Relaxed crystal structures

TmAlCO (P63mc), relaxed in r2SCAN:
{"group": "P6_3mc", "cell": {"a": 3.385, "c": 10.36}, "sites": [["Tm", "2b", "1/3", "2/3", 0], ["Al", "2a", 0, 0, 0.2199], ["C", "2b", "1/3", "2/3", 0.6474], ["O", "2a", 0, 0, 0.3938]]}

Tm2CO (R-3m), relaxed in r2SCAN:
{"group": "R-3m", "cell": {"a": 3.447, "c": 16.731}, "sites": [["Tm", "6c", 0, 0, 0.2533], ["C", "3a", 0, 0, 0], ["O", "3b", 0, 0, 0.5]]}

Tm2CO (I41/amd), relaxed in r2SCAN:
{"group": "I4_1/amd", "origin": 1, "cell": {"a": 4.831, "c": 9.777}, "sites": [["Tm", "8e", 0, 0, 0.2454], ["C", "4a", 0, 0, 0], ["O", "4b", 0, 0, 0.5]]}

Tm2CO (Fd-3m), relaxed in r2SCAN:
{"group": "Fd-3m", "origin": 2, "cell": {"a": 9.72}, "sites": [["Tm", "32e", 0.2466, 0.2466, 0.2466], ["C", "16c", 0, 0, 0], ["O", "16d", 0.5, 0.5, 0.5]]}

TmLu3C2O2 (R-3m), relaxed in r2SCAN:
{"group": "R-3m", "cell": {"a": 6.839, "c": 16.733}, "sites": [["Tm", "6c", 0, 0, 0.2479], ["Lu", "18h", 0.1613, 0.8387, 0.085], ["C", "3a", 0, 0, 0], ["C", "9d", 0.5, 0, 0.5], ["O", "3b", 0, 0, 0.5], ["O", "9e", 0.5, 0, 0]]}

Tm2YbCO2 (P-3m1), relaxed in r2SCAN:
{"group": "P-3m1", "cell": {"a": 3.433, "c": 8.309}, "sites": [["Tm", "2d", "1/3", "2/3", 0.16], ["Yb", "1b", 0, 0, 0.5], ["C", "1a", 0, 0, 0], ["O", "2d", "2/3", "1/3", 0.3414]]}

CaTm4C2O3 (R-3m), relaxed in r2SCAN:
{"group": "R-3m", "cell": {"a": 3.439, "c": 41.764}, "sites": [["Ca", "3a", 0, 0, 0], ["Tm", "6c", 0, 0, 0.401], ["Tm", "6c", 0, 0, 0.2014], ["C", "6c", 0, 0, 0.0998], ["O", "6c", 0, 0, 0.3006], ["O", "3b", 0, 0, 0.5]]}

Lu2CO (R-3m), relaxed in r2SCAN:
{"group": "R-3m", "cell": {"a": 3.421, "c": 16.633}, "sites": [["Lu", "6c", 0, 0, 0.2536], ["C", "3a", 0, 0, 0], ["O", "3b", 0, 0, 0.5]]}

Dy2CO (R-3m), relaxed in r2SCAN:
{"group": "R-3m", "cell": {"a": 3.516, "c": 17.079}, "sites": [["Dy", "6c", 0, 0, 0.2528], ["C", "3a", 0, 0, 0], ["O", "3b", 0, 0, 0.5]]}

NaTmYb2O4 (Cmmm), relaxed in r2SCAN:
{"group": "Cmmm", "cell": {"a": 6.735, "b": 9.472, "c": 3.353}, "sites": [["Na", "2a", 0, 0, 0], ["Tm", "2b", 0.5, 0, 0], ["Yb", "4f", 0.25, 0.25, 0.5], ["O", "4h", 0.2742, 0, 0.5], ["O", "4i", 0, 0.2601, 0]]}

DyTmCO (R3m), relaxed in r2SCAN:
{"group": "R3m", "cell": {"a": 3.481, "c": 16.912}, "sites": [["Tm", "3a", 0, 0, 0.7453], ["Dy", "3a", 0, 0, 0.2514], ["C", "3a", 0, 0, -0.0012], ["O", "3a", 0, 0, 0.4953]]}

SrTm4C2O3 (R-3m), relaxed in r2SCAN:
{"group": "R-3m", "cell": {"a": 3.473, "c": 42.596}, "sites": [["Sr", "3a", 0, 0, 0], ["Tm", "6c", 0, 0, 0.4035], ["Tm", "6c", 0, 0, 0.2006], ["C", "6c", 0, 0, 0.1015], ["O", "6c", 0, 0, 0.2973], ["O", "3b", 0, 0, 0.5]]}

Tm2CO (C2/c), relaxed in r2SCAN:
{"group": "C2/c", "cell": {"a": 9.757, "b": 13.707, "c": 5.951, "beta": 144.91}, "sites": [["Tm", "8f", 0.2453, 0.0622, 0.2501], ["Tm", "8f", 0.2497, 0.3127, 0.2586], ["C", "4e", 0, 0.0616, 0.25], ["C", "4e", 0, 0.3136, 0.25], ["O", "4e", 0, 0.5629, 0.25], ["O", "4e", 0, 0.8119, 0.25]]}

Tm3YC2O2 (R3m), relaxed in r2SCAN:
{"group": "R3m", "cell": {"a": 3.465, "c": 33.658}, "sites": [["Y", "3a", 0, 0, 0.374], ["Tm", "3a", 0, 0, 0.1279], ["Tm", "3a", 0, 0, 0.874], ["Tm", "3a", 0, 0, 0.6264], ["C", "3a", 0, 0, -0.0007], ["C", "3a", 0, 0, 0.501], ["O", "3a", 0, 0, 0.7517], ["O", "3a", 0, 0, 0.2502]]}
